Relaxed structures from a DFT study of an adlayer of SiCl on Si/Ti-terminated C54-TiSi2(131) (axes a < b < c)

They can include metastable forms and reference structures, such as a clean host or a free molecule. Learned potentials proposed many of the starting structures, and made any amorphous part.

A slab (Cl8Si56Ti24), relaxed in rev-vdW-DF2 with the first 36 atoms held:
88
Lattice="11.2998 0 0 -0.3276 9.7828 0 0 0 25" pbc="T T F"
Ti 2.534 0.134 6.02
Si -0.004 1.211 6
Si 8.731 2.317 6.04
Ti 6.192 3.394 6.02
Si 3.653 4.472 6
Si 1.088 5.578 6.04
Ti 9.849 6.655 6.02
Si 7.311 7.733 6
Si 4.746 8.839 6.04
Si 6.667 0.95 6.575
Si 4.103 2.057 6.615
Ti 1.564 3.134 6.596
Si 10.325 4.211 6.575
Si 7.76 5.317 6.615
Ti 5.221 6.395 6.596
Si 2.682 7.472 6.575
Si 0.117 8.578 6.615
Ti 8.879 9.656 6.596
Si 4.083 0.167 8.302
Si 1.518 1.274 8.342
Ti 10.279 2.351 8.322
Si 7.74 3.428 8.302
Si 5.175 4.535 8.342
Ti 2.636 5.612 8.322
Si 0.098 6.689 8.302
Si 8.832 7.796 8.342
Ti 6.294 8.873 8.322
Si 8.189 1.013 8.918
Ti 5.651 2.09 8.898
Si 3.112 3.168 8.878
Si 0.547 4.274 8.918
Ti 9.308 5.351 8.898
Si 6.769 6.428 8.878
Si 4.204 7.535 8.918
Ti 1.666 8.612 8.898
Si 10.427 9.69 8.878
Si 0.504 2.41 10.634
Si 9.27 3.465 10.586
Ti 6.685 4.585 10.629
Si 4.159 5.641 10.611
Si 1.646 6.731 10.593
Ti 10.37 7.821 10.629
Si 7.824 8.921 10.575
Si 5.572 0.249 10.673
Ti 3.019 1.343 10.718
Si 7.175 2.145 11.183
Si 4.619 3.234 11.229
Si 10.837 5.386 11.167
Si 8.239 6.558 11.233
Si 3.208 8.664 11.228
Ti 9.701 1.054 11.293
Ti 5.751 7.558 11.257
Si 0.58 9.762 11.265
Ti 2.077 4.325 11.357
Si 8.327 4.529 12.564
Si 0.694 7.681 12.738
Ti 7.16 0.259 12.881
Si 4.649 1.326 12.889
Ti 10.74 3.559 12.927
Si 5.581 5.666 12.902
Si 9.307 8.949 12.949
Ti 3.172 6.777 12.976
Si 2.008 2.509 13.165
Si -0.028 1.156 13.428
Si 7.342 7.58 13.402
Si 4.779 8.725 13.508
Ti 2.119 9.749 13.477
Si 8.674 2.169 13.611
Ti 6.274 3.338 13.561
Si 0.962 5.417 13.605
Ti 9.801 6.468 13.581
Si 3.767 4.207 13.836
Si -0.108 8.906 14.611
Si 7.3 5.582 14.786
Si 9.184 4.128 15.024
Si 6.883 1.175 15.109
Si 3.123 8.215 15.186
Si 2.565 5.688 15.267
Si 2.996 1.457 15.364
Si 4.907 2.803 15.62
Cl 10.394 7.433 16.014
Cl 6.704 6.362 16.637
Cl 7.571 0.857 17.037
Cl 1.726 1.73 17.005
Cl 9.717 3.856 17.021
Cl 3.897 8.488 17.099
Cl 2.181 5.468 17.274
Cl 5.111 3.415 17.59

A slab (Cl8Si56Ti24), relaxed in rev-vdW-DF2 with the first 36 atoms held:
88
Lattice="11.2998 0 0 -0.3276 9.7828 0 0 0 25" pbc="T T F"
Ti 2.534 0.134 6.02
Si -0.004 1.211 6
Si 8.731 2.317 6.04
Ti 6.192 3.394 6.02
Si 3.653 4.472 6
Si 1.088 5.578 6.04
Ti 9.849 6.655 6.02
Si 7.311 7.733 6
Si 4.746 8.839 6.04
Si 6.667 0.95 6.575
Si 4.103 2.057 6.615
Ti 1.564 3.134 6.596
Si 10.325 4.211 6.575
Si 7.76 5.317 6.615
Ti 5.221 6.395 6.596
Si 2.682 7.472 6.575
Si 0.117 8.578 6.615
Ti 8.879 9.656 6.596
Si 4.083 0.167 8.302
Si 1.518 1.274 8.342
Ti 10.279 2.351 8.322
Si 7.74 3.428 8.302
Si 5.175 4.535 8.342
Ti 2.636 5.612 8.322
Si 0.098 6.689 8.302
Si 8.832 7.796 8.342
Ti 6.294 8.873 8.322
Si 8.189 1.013 8.918
Ti 5.651 2.09 8.898
Si 3.112 3.168 8.878
Si 0.547 4.274 8.918
Ti 9.308 5.351 8.898
Si 6.769 6.428 8.878
Si 4.204 7.535 8.918
Ti 1.666 8.612 8.898
Si 10.427 9.69 8.878
Si 5.621 0.213 10.604
Si 0.514 2.411 10.613
Si 9.283 3.465 10.605
Ti 6.693 4.571 10.635
Si 4.167 5.638 10.584
Si 1.641 6.752 10.622
Si 7.832 8.901 10.577
Ti 3.041 1.355 10.707
Ti 10.363 7.839 10.697
Si 7.192 2.135 11.162
Si 10.832 5.392 11.162
Si 8.235 6.513 11.248
Ti 5.734 7.553 11.249
Si 3.211 8.683 11.193
Si 0.937 0.006 11.289
Ti 9.728 1.029 11.253
Si 4.623 3.252 11.261
Ti 2.076 4.343 11.363
Si 8.317 4.482 12.668
Si 4.754 1.214 12.792
Si 0.745 7.699 12.811
Ti 7.158 0.278 12.866
Ti 10.741 3.573 12.923
Si 5.626 5.673 12.916
Ti 3.204 6.807 12.904
Si 9.297 8.97 12.992
Si 1.872 2.498 13.051
Ti 2.491 0.047 13.445
Si 7.325 7.62 13.37
Si 11.23 1.16 13.521
Si 8.74 2.137 13.505
Ti 9.757 6.479 13.48
Ti 6.189 3.271 13.576
Si 3.663 4.364 13.622
Si 4.751 8.715 13.55
Si 0.909 5.449 13.691
Si 3.693 2.174 14.707
Si -0.085 8.926 14.71
Si 7.426 5.565 14.759
Si 7.235 1.13 15.175
Si 2.946 8.282 15.229
Si 9.681 4.317 15.259
Si 2.553 5.827 15.275
Si 7.578 3.366 15.888
Cl 6.626 6.579 16.436
Cl 10.757 8.707 16.721
Cl 3.813 2.169 16.767
Cl 7.504 0.18 17.011
Cl 10.629 4.826 17.051
Cl 3.789 8.515 17.114
Cl 2.801 5.301 17.24
Cl 7.093 3.577 17.886

A slab (Cl8Si56Ti24), relaxed in rev-vdW-DF2 with the first 36 atoms held:
88
Lattice="11.2998 0 0 -0.3276 9.7828 0 0 0 25" pbc="T T F"
Ti 2.534 0.134 6.02
Si -0.004 1.211 6
Si 8.731 2.317 6.04
Ti 6.192 3.394 6.02
Si 3.653 4.472 6
Si 1.088 5.578 6.04
Ti 9.849 6.655 6.02
Si 7.311 7.733 6
Si 4.746 8.839 6.04
Si 6.667 0.95 6.575
Si 4.103 2.057 6.615
Ti 1.564 3.134 6.596
Si 10.325 4.211 6.575
Si 7.76 5.317 6.615
Ti 5.221 6.395 6.596
Si 2.682 7.472 6.575
Si 0.117 8.578 6.615
Ti 8.879 9.656 6.596
Si 4.083 0.167 8.302
Si 1.518 1.274 8.342
Ti 10.279 2.351 8.322
Si 7.74 3.428 8.302
Si 5.175 4.535 8.342
Ti 2.636 5.612 8.322
Si 0.098 6.689 8.302
Si 8.832 7.796 8.342
Ti 6.294 8.873 8.322
Si 8.189 1.013 8.918
Ti 5.651 2.09 8.898
Si 3.112 3.168 8.878
Si 0.547 4.274 8.918
Ti 9.308 5.351 8.898
Si 6.769 6.428 8.878
Si 4.204 7.535 8.918
Ti 1.666 8.612 8.898
Si 10.427 9.69 8.878
Si 5.626 0.195 10.587
Si 0.509 2.392 10.643
Si 9.289 3.444 10.588
Ti 6.673 4.569 10.612
Si 4.137 5.671 10.594
Si 7.847 8.916 10.602
Ti 3.036 1.333 10.667
Si 1.587 6.78 10.691
Ti 10.361 7.843 10.676
Si 7.178 2.134 11.171
Si 4.586 3.271 11.195
Si 10.827 5.383 11.165
Si 8.224 6.529 11.238
Si 3.202 8.664 11.206
Ti 2.075 4.339 11.345
Ti 5.738 7.553 11.278
Si 0.606 9.781 11.303
Ti 9.719 1.041 11.422
Si 4.743 1.246 12.642
Si 8.266 4.438 12.573
Ti 7.184 0.24 12.877
Ti 10.736 3.521 12.939
Si 5.593 5.653 12.893
Si 0.637 7.83 12.89
Si 1.955 2.502 13.046
Ti 3.149 6.829 12.975
Si 9.346 8.91 13.128
Si 7.324 7.547 13.413
Ti 2.594 0.09 13.451
Ti 6.149 3.263 13.466
Ti 9.738 6.377 13.481
Si 3.663 4.314 13.633
Si 0.892 5.475 13.582
Si 4.74 8.787 13.559
Si 0.074 1.094 13.656
Si 8.604 2.203 13.684
Si 4.021 2.174 14.796
Si 7.296 5.514 14.759
Si 6.629 1.257 15.06
Si 9.288 4.187 15.065
Si 2.494 5.727 15.234
Si 3.016 8.238 15.227
Si 10.267 7.88 15.386
Si 0.642 9.496 15.45
Cl 6.36 5.89 16.593
Cl 3.73 2.487 16.835
Cl 7.119 1.184 17.062
Cl 9.793 3.898 17.055
Cl 9.066 8.196 17.058
Cl 3.885 8.472 17.092
Cl 2.171 5.469 17.245
Cl 0.975 0.628 17.314

A slab (Cl10Si58Ti24), relaxed in rev-vdW-DF2 with the first 36 atoms held:
92
Lattice="11.2998 0 0 -0.3276 9.7828 0 0 0 25" pbc="T T F"
Ti 2.534 0.134 6.02
Si -0.004 1.211 6
Si 8.731 2.317 6.04
Ti 6.192 3.394 6.02
Si 3.653 4.472 6
Si 1.088 5.578 6.04
Ti 9.849 6.655 6.02
Si 7.311 7.733 6
Si 4.746 8.839 6.04
Si 6.667 0.95 6.575
Si 4.103 2.057 6.615
Ti 1.564 3.134 6.596
Si 10.325 4.211 6.575
Si 7.76 5.317 6.615
Ti 5.221 6.395 6.596
Si 2.682 7.472 6.575
Si 0.117 8.578 6.615
Ti 8.879 9.656 6.596
Si 4.083 0.167 8.302
Si 1.518 1.274 8.342
Ti 10.279 2.351 8.322
Si 7.74 3.428 8.302
Si 5.175 4.535 8.342
Ti 2.636 5.612 8.322
Si 0.098 6.689 8.302
Si 8.832 7.796 8.342
Ti 6.294 8.873 8.322
Si 8.189 1.013 8.918
Ti 5.651 2.09 8.898
Si 3.112 3.168 8.878
Si 0.547 4.274 8.918
Ti 9.308 5.351 8.898
Si 6.769 6.428 8.878
Si 4.204 7.535 8.918
Ti 1.666 8.612 8.898
Si 10.427 9.69 8.878
Si 7.813 8.92 10.546
Si 5.576 0.202 10.604
Si 0.539 2.408 10.608
Si 9.265 3.474 10.607
Ti 6.691 4.599 10.649
Si 4.147 5.649 10.608
Si 1.638 6.738 10.616
Ti 10.374 7.829 10.648
Ti 3.048 1.332 10.727
Si 7.136 2.133 11.072
Ti 9.754 1.038 11.202
Si 10.824 5.385 11.202
Si 8.237 6.566 11.231
Ti 5.733 7.56 11.232
Si 3.182 8.644 11.21
Si 0.635 9.753 11.234
Si 4.586 3.287 11.33
Ti 2.061 4.335 11.377
Si 8.343 4.606 12.678
Ti 7.16 0.292 12.831
Si 4.76 1.245 12.843
Si 0.716 7.709 12.815
Si 9.2 8.973 12.821
Si 5.6 5.712 12.947
Ti 10.756 3.54 13.031
Ti 3.167 6.802 13.015
Si 8.607 2.274 13.121
Si 1.938 2.454 13.053
Si -0.03 1.068 13.414
Si 7.257 7.642 13.393
Si 4.813 8.74 13.422
Ti 2.525 0.025 13.549
Si 3.662 4.383 13.532
Ti 6.226 3.309 13.565
Ti 9.715 6.579 13.597
Si 0.916 5.48 13.709
Si -0.268 8.86 14.635
Si 3.807 2.334 14.733
Si 7.393 5.53 14.736
Si 7.676 1.095 15.178
Si 9.954 2.25 15.23
Si 3.578 8.213 15.302
Si 9.797 4.645 15.364
Si 2.154 6.298 15.534
Si 7.618 3.372 15.9
Cl 9.556 7.912 15.918
Si 1.427 8.488 16.15
Cl 6.742 6.43 16.519
Cl 3.782 2.011 16.774
Cl 10.906 1.702 17.006
Cl 7.635 0.209 17.08
Cl 2.871 5.18 17.112
Cl 10.608 5.082 17.236
Cl 4.47 8.426 17.167
Cl 7.248 3.476 17.924
Cl 1.2 8.991 18.129

A slab (Cl10Si58Ti24), relaxed in rev-vdW-DF2 with the first 36 atoms held:
92
Lattice="11.2998 0 0 -0.3276 9.7828 0 0 0 25" pbc="T T F"
Ti 2.534 0.134 6.02
Si -0.004 1.211 6
Si 8.731 2.317 6.04
Ti 6.192 3.394 6.02
Si 3.653 4.472 6
Si 1.088 5.578 6.04
Ti 9.849 6.655 6.02
Si 7.311 7.733 6
Si 4.746 8.839 6.04
Si 6.667 0.95 6.575
Si 4.103 2.057 6.615
Ti 1.564 3.134 6.596
Si 10.325 4.211 6.575
Si 7.76 5.317 6.615
Ti 5.221 6.395 6.596
Si 2.682 7.472 6.575
Si 0.117 8.578 6.615
Ti 8.879 9.656 6.596
Si 4.083 0.167 8.302
Si 1.518 1.274 8.342
Ti 10.279 2.351 8.322
Si 7.74 3.428 8.302
Si 5.175 4.535 8.342
Ti 2.636 5.612 8.322
Si 0.098 6.689 8.302
Si 8.832 7.796 8.342
Ti 6.294 8.873 8.322
Si 8.189 1.013 8.918
Ti 5.651 2.09 8.898
Si 3.112 3.168 8.878
Si 0.547 4.274 8.918
Ti 9.308 5.351 8.898
Si 6.769 6.428 8.878
Si 4.204 7.535 8.918
Ti 1.666 8.612 8.898
Si 10.427 9.69 8.878
Si 5.602 0.204 10.607
Si 0.522 2.402 10.63
Si 9.286 3.447 10.596
Ti 6.691 4.576 10.623
Si 4.148 5.646 10.576
Si 7.829 8.919 10.58
Ti 3.052 1.352 10.711
Si 1.598 6.779 10.678
Ti 10.361 7.856 10.695
Si 7.163 2.124 11.092
Ti 9.746 1.017 11.25
Si 10.827 5.386 11.194
Si 8.229 6.535 11.193
Ti 5.721 7.557 11.236
Si 3.207 8.673 11.19
Si 4.615 3.269 11.252
Si 0.642 9.769 11.263
Ti 2.069 4.352 11.359
Si 8.327 4.528 12.657
Si 4.792 1.23 12.806
Ti 7.162 0.275 12.851
Si 5.599 5.667 12.882
Ti 3.186 6.789 12.895
Si 0.673 7.837 12.905
Si 1.867 2.465 12.989
Ti 10.753 3.513 13.051
Si 9.348 9.017 13.111
Si 8.635 2.215 13.204
Si 7.335 7.636 13.294
Ti 9.718 6.489 13.446
Ti 2.563 0.075 13.454
Ti 6.227 3.282 13.527
Si 4.76 8.72 13.521
Si 3.654 4.351 13.592
Si 0.884 5.509 13.666
Si 0.081 0.976 13.78
Si 3.723 2.21 14.685
Si 7.396 5.578 14.676
Si 7.427 1.21 15.177
Si 3.123 8.146 15.225
Si 9.869 2.352 15.314
Si 9.836 4.807 15.334
Si 2.529 5.767 15.265
Si 10.332 7.908 15.379
Si 0.905 9.288 15.552
Si 7.602 3.493 15.872
Cl 6.461 6.575 16.277
Cl 3.996 2.211 16.724
Cl 4.061 8.416 17.046
Cl 7.116 0.424 17.078
Cl 10.666 5.152 17.216
Cl 2.806 5.266 17.237
Cl 9.313 8.196 17.153
Cl 10.376 1.921 17.275
Cl 1.169 9.732 17.567
Cl 7.194 3.727 17.875

A slab (Cl10Si58Ti24), relaxed in rev-vdW-DF2 with the first 36 atoms held:
92
Lattice="11.2998 0 0 -0.3276 9.7828 0 0 0 25" pbc="T T F"
Ti 2.534 0.134 6.02
Si -0.004 1.211 6
Si 8.731 2.317 6.04
Ti 6.192 3.394 6.02
Si 3.653 4.472 6
Si 1.088 5.578 6.04
Ti 9.849 6.655 6.02
Si 7.311 7.733 6
Si 4.746 8.839 6.04
Si 6.667 0.95 6.575
Si 4.103 2.057 6.615
Ti 1.564 3.134 6.596
Si 10.325 4.211 6.575
Si 7.76 5.317 6.615
Ti 5.221 6.395 6.596
Si 2.682 7.472 6.575
Si 0.117 8.578 6.615
Ti 8.879 9.656 6.596
Si 4.083 0.167 8.302
Si 1.518 1.274 8.342
Ti 10.279 2.351 8.322
Si 7.74 3.428 8.302
Si 5.175 4.535 8.342
Ti 2.636 5.612 8.322
Si 0.098 6.689 8.302
Si 8.832 7.796 8.342
Ti 6.294 8.873 8.322
Si 8.189 1.013 8.918
Ti 5.651 2.09 8.898
Si 3.112 3.168 8.878
Si 0.547 4.274 8.918
Ti 9.308 5.351 8.898
Si 6.769 6.428 8.878
Si 4.204 7.535 8.918
Ti 1.666 8.612 8.898
Si 10.427 9.69 8.878
Si 5.615 0.215 10.616
Ti 3.071 1.335 10.649
Si 0.509 2.402 10.589
Si 9.256 3.463 10.608
Si 4.176 5.633 10.577
Si 1.639 6.75 10.616
Si 7.809 8.909 10.574
Ti 6.705 4.575 10.67
Ti 10.37 7.857 10.71
Si 7.188 2.112 11.145
Si 0.976 0.017 11.24
Ti 9.733 1.028 11.215
Si 10.828 5.368 11.161
Si 8.233 6.531 11.242
Ti 5.724 7.546 11.243
Si 3.237 8.686 11.209
Si 4.629 3.24 11.267
Ti 2.075 4.344 11.292
Si 8.353 4.488 12.724
Si 1.869 2.408 12.826
Si 0.773 7.713 12.778
Ti 7.113 0.296 12.918
Si 4.704 1.244 12.862
Ti 3.209 6.784 12.873
Si 5.625 5.675 12.967
Si 9.162 8.986 12.958
Ti 10.765 3.515 13.056
Si 8.715 2.12 13.378
Ti 9.746 6.525 13.425
Si 7.242 7.624 13.397
Si 11.224 0.976 13.464
Si 3.585 4.379 13.457
Si 4.723 8.698 13.535
Ti 2.465 0.04 13.558
Ti 6.194 3.294 13.696
Si 0.881 5.504 13.697
Si 3.65 2.384 14.689
Si 10.878 8.573 14.676
Si 7.495 5.592 14.779
Si 7.509 1.122 15.222
Si 9.928 4.875 15.338
Si 2.516 5.846 15.274
Si 3.008 8.192 15.278
Si 0.1 2.576 15.386
Si 1.987 1.271 15.827
Si 8.155 3.339 15.941
Cl 5.168 2.89 16.144
Cl 6.718 6.466 16.523
Cl 10.876 8.705 16.742
Cl 7.643 0.074 17.02
Cl 4.075 8.421 17.044
Cl 10.359 2.057 17.147
Cl 2.896 5.087 17.15
Cl 10.74 5.365 17.205
Cl 2.411 1.209 17.856
Cl 7.58 3.602 17.934

A slab (Cl11Si59Ti24), relaxed in rev-vdW-DF2 with the first 36 atoms held:
94
Lattice="11.2998 0 0 -0.3276 9.7828 0 0 0 25" pbc="T T F"
Ti 2.534 0.134 6.02
Si -0.004 1.211 6
Si 8.731 2.317 6.04
Ti 6.192 3.394 6.02
Si 3.653 4.472 6
Si 1.088 5.578 6.04
Ti 9.849 6.655 6.02
Si 7.311 7.733 6
Si 4.746 8.839 6.04
Si 6.667 0.95 6.575
Si 4.103 2.057 6.615
Ti 1.564 3.134 6.596
Si 10.325 4.211 6.575
Si 7.76 5.317 6.615
Ti 5.221 6.395 6.596
Si 2.682 7.472 6.575
Si 0.117 8.578 6.615
Ti 8.879 9.656 6.596
Si 4.083 0.167 8.302
Si 1.518 1.274 8.342
Ti 10.279 2.351 8.322
Si 7.74 3.428 8.302
Si 5.175 4.535 8.342
Ti 2.636 5.612 8.322
Si 0.098 6.689 8.302
Si 8.832 7.796 8.342
Ti 6.294 8.873 8.322
Si 8.189 1.013 8.918
Ti 5.651 2.09 8.898
Si 3.112 3.168 8.878
Si 0.547 4.274 8.918
Ti 9.308 5.351 8.898
Si 6.769 6.428 8.878
Si 4.204 7.535 8.918
Ti 1.666 8.612 8.898
Si 10.427 9.69 8.878
Si 5.643 0.196 10.586
Si 0.497 2.411 10.6
Ti 6.71 4.581 10.626
Si 4.181 5.641 10.608
Si 1.616 6.721 10.627
Si 7.829 8.882 10.572
Ti 3.047 1.312 10.657
Si 9.224 3.499 10.67
Ti 10.366 7.852 10.655
Si 10.798 5.385 11.137
Si 0.941 0.019 11.224
Ti 9.708 1.037 11.238
Si 7.191 2.166 11.198
Si 4.603 3.256 11.235
Si 3.226 8.624 11.194
Ti 2.095 4.285 11.262
Si 8.256 6.51 11.307
Ti 5.744 7.542 11.275
Si 4.708 1.208 12.7
Si 0.724 7.875 12.754
Ti 7.143 0.28 12.859
Si 8.245 4.582 12.923
Si 9.169 8.942 12.904
Ti 10.794 3.554 12.998
Si 5.708 5.667 12.95
Ti 3.171 6.714 12.955
Si 1.878 2.505 13.08
Si 0.946 5.584 13.234
Si 11.234 1.052 13.338
Si 4.72 8.737 13.413
Si 8.715 2.195 13.55
Ti 6.104 3.233 13.501
Si 3.705 4.293 13.5
Ti 2.48 0.059 13.567
Ti 9.873 6.602 13.606
Si 7.199 7.66 13.6
Si 3.776 2.135 14.7
Si 10.922 8.814 14.823
Si 6.942 1.401 15.074
Si 0.897 3.685 15.203
Si 10.061 4.678 15.23
Si 3.449 7.894 15.245
Si 2.314 5.684 15.33
Si 7.895 6.412 15.457
Si 6.605 4.468 15.591
Si 0.146 6.576 15.869
Si 1.725 9.313 15.962
Cl 10.149 0.042 16.329
Cl 4.053 2.075 16.744
Cl 4.871 8.055 16.745
Cl 0.905 2.52 16.917
Cl 9.136 3.798 16.892
Cl 7.222 1.094 17.093
Cl 3.035 5.337 17.271
Cl 7.974 7.336 17.308
Cl 6.061 4.439 17.595
Cl -0.188 6.605 17.917
Cl 1.735 9.358 18.003

A slab (Cl11Si59Ti24), relaxed in rev-vdW-DF2 with the first 36 atoms held:
94
Lattice="11.2998 0 0 -0.3276 9.7828 0 0 0 25" pbc="T T F"
Ti 2.534 0.134 6.02
Si -0.004 1.211 6
Si 8.731 2.317 6.04
Ti 6.192 3.394 6.02
Si 3.653 4.472 6
Si 1.088 5.578 6.04
Ti 9.849 6.655 6.02
Si 7.311 7.733 6
Si 4.746 8.839 6.04
Si 6.667 0.95 6.575
Si 4.103 2.057 6.615
Ti 1.564 3.134 6.596
Si 10.325 4.211 6.575
Si 7.76 5.317 6.615
Ti 5.221 6.395 6.596
Si 2.682 7.472 6.575
Si 0.117 8.578 6.615
Ti 8.879 9.656 6.596
Si 4.083 0.167 8.302
Si 1.518 1.274 8.342
Ti 10.279 2.351 8.322
Si 7.74 3.428 8.302
Si 5.175 4.535 8.342
Ti 2.636 5.612 8.322
Si 0.098 6.689 8.302
Si 8.832 7.796 8.342
Ti 6.294 8.873 8.322
Si 8.189 1.013 8.918
Ti 5.651 2.09 8.898
Si 3.112 3.168 8.878
Si 0.547 4.274 8.918
Ti 9.308 5.351 8.898
Si 6.769 6.428 8.878
Si 4.204 7.535 8.918
Ti 1.666 8.612 8.898
Si 10.427 9.69 8.878
Si 5.617 0.195 10.605
Si 0.506 2.412 10.59
Ti 6.7 4.584 10.63
Si 4.18 5.634 10.603
Si 1.629 6.718 10.603
Ti 10.369 7.849 10.64
Si 7.818 8.899 10.563
Ti 3.055 1.312 10.684
Si 9.221 3.514 10.675
Si 10.808 5.393 11.134
Si 0.946 0.011 11.223
Ti 9.711 1.061 11.218
Si 7.192 2.154 11.159
Si 4.617 3.248 11.248
Si 3.199 8.622 11.215
Ti 2.089 4.293 11.284
Si 8.255 6.515 11.263
Ti 5.736 7.539 11.28
Si 4.742 1.181 12.789
Si 0.733 7.865 12.762
Si 9.143 8.951 12.821
Ti 7.157 0.288 12.911
Si 8.209 4.639 12.923
Si 5.705 5.649 12.945
Si 1.9 2.452 13.034
Ti 10.809 3.555 12.965
Ti 3.153 6.697 12.983
Si 11.209 1.087 13.337
Si 0.906 5.598 13.287
Si 4.693 8.73 13.442
Si 8.663 2.292 13.471
Ti 6.131 3.223 13.48
Si 3.711 4.261 13.492
Si 7.202 7.625 13.536
Ti 2.472 0.021 13.558
Ti 9.842 6.631 13.606
Si 3.76 2.154 14.69
Si 10.868 8.865 14.651
Si 9.976 4.652 15.142
Si 3.456 7.9 15.246
Si 7.709 0.582 15.284
Si 0.81 3.695 15.257
Si 2.414 5.505 15.272
Si 7.818 6.445 15.437
Si 6.651 4.436 15.676
Si 0.109 6.487 15.88
Si 1.399 8.62 16.064
Cl 9.666 0.34 16.266
Cl 3.843 2.056 16.733
Cl 8.917 3.732 16.755
Cl 0.716 2.485 16.943
Cl 4.724 8.087 16.872
Cl 6.854 1.154 17.075
Cl 2.918 5.38 17.305
Cl 7.887 7.429 17.273
Cl 5.948 4.52 17.638
Cl 10.924 6.356 17.917
Cl 1.427 9.265 18.014

A slab (Cl11Si59Ti24), relaxed in rev-vdW-DF2 with the first 36 atoms held:
94
Lattice="11.2998 0 0 -0.3276 9.7828 0 0 0 25" pbc="T T F"
Ti 2.534 0.134 6.02
Si -0.004 1.211 6
Si 8.731 2.317 6.04
Ti 6.192 3.394 6.02
Si 3.653 4.472 6
Si 1.088 5.578 6.04
Ti 9.849 6.655 6.02
Si 7.311 7.733 6
Si 4.746 8.839 6.04
Si 6.667 0.95 6.575
Si 4.103 2.057 6.615
Ti 1.564 3.134 6.596
Si 10.325 4.211 6.575
Si 7.76 5.317 6.615
Ti 5.221 6.395 6.596
Si 2.682 7.472 6.575
Si 0.117 8.578 6.615
Ti 8.879 9.656 6.596
Si 4.083 0.167 8.302
Si 1.518 1.274 8.342
Ti 10.279 2.351 8.322
Si 7.74 3.428 8.302
Si 5.175 4.535 8.342
Ti 2.636 5.612 8.322
Si 0.098 6.689 8.302
Si 8.832 7.796 8.342
Ti 6.294 8.873 8.322
Si 8.189 1.013 8.918
Ti 5.651 2.09 8.898
Si 3.112 3.168 8.878
Si 0.547 4.274 8.918
Ti 9.308 5.351 8.898
Si 6.769 6.428 8.878
Si 4.204 7.535 8.918
Ti 1.666 8.612 8.898
Si 10.427 9.69 8.878
Si 5.633 0.188 10.58
Si 0.503 2.407 10.601
Ti 6.709 4.584 10.629
Si 4.176 5.645 10.607
Si 1.613 6.725 10.631
Si 7.825 8.882 10.563
Ti 3.043 1.31 10.653
Si 9.225 3.502 10.674
Ti 10.366 7.852 10.655
Si 10.8 5.388 11.144
Si 0.947 0.007 11.239
Ti 9.712 1.042 11.231
Si 7.19 2.165 11.184
Si 4.604 3.256 11.212
Si 3.199 8.624 11.209
Ti 2.092 4.283 11.282
Si 8.255 6.513 11.306
Ti 5.739 7.543 11.286
Si 4.694 1.203 12.661
Ti 7.141 0.28 12.843
Si 0.721 7.881 12.792
Si 8.245 4.587 12.924
Si 9.149 8.943 12.877
Ti 10.81 3.549 12.987
Si 5.713 5.66 12.951
Ti 3.167 6.713 12.978
Si 1.925 2.461 13.076
Si 11.235 1.066 13.349
Si 0.925 5.599 13.269
Si 4.704 8.768 13.42
Si 8.71 2.197 13.543
Ti 6.103 3.223 13.488
Si 3.704 4.274 13.505
Ti 2.494 0.023 13.574
Ti 9.866 6.616 13.63
Si 7.188 7.666 13.61
Si 3.905 2.158 14.703
Si 10.809 8.902 14.8
Si 6.89 1.372 15.052
Si 0.866 3.686 15.239
Si 10.025 4.656 15.197
Si 2.423 5.543 15.267
Si 3.53 7.876 15.251
Si 7.88 6.427 15.473
Si 6.623 4.456 15.578
Si 0.15 6.538 15.883
Si 1.521 8.66 16.044
Cl 10.078 0.026 16.38
Cl 3.937 1.94 16.749
Cl 9.061 3.744 16.827
Cl 4.867 8.058 16.812
Cl 0.851 2.512 16.937
Cl 7.145 1.083 17.074
Cl 3.007 5.359 17.27
Cl 7.945 7.298 17.348
Cl 5.994 4.385 17.553
Cl 11.032 6.4 17.926
Cl 1.606 9.229 18.014
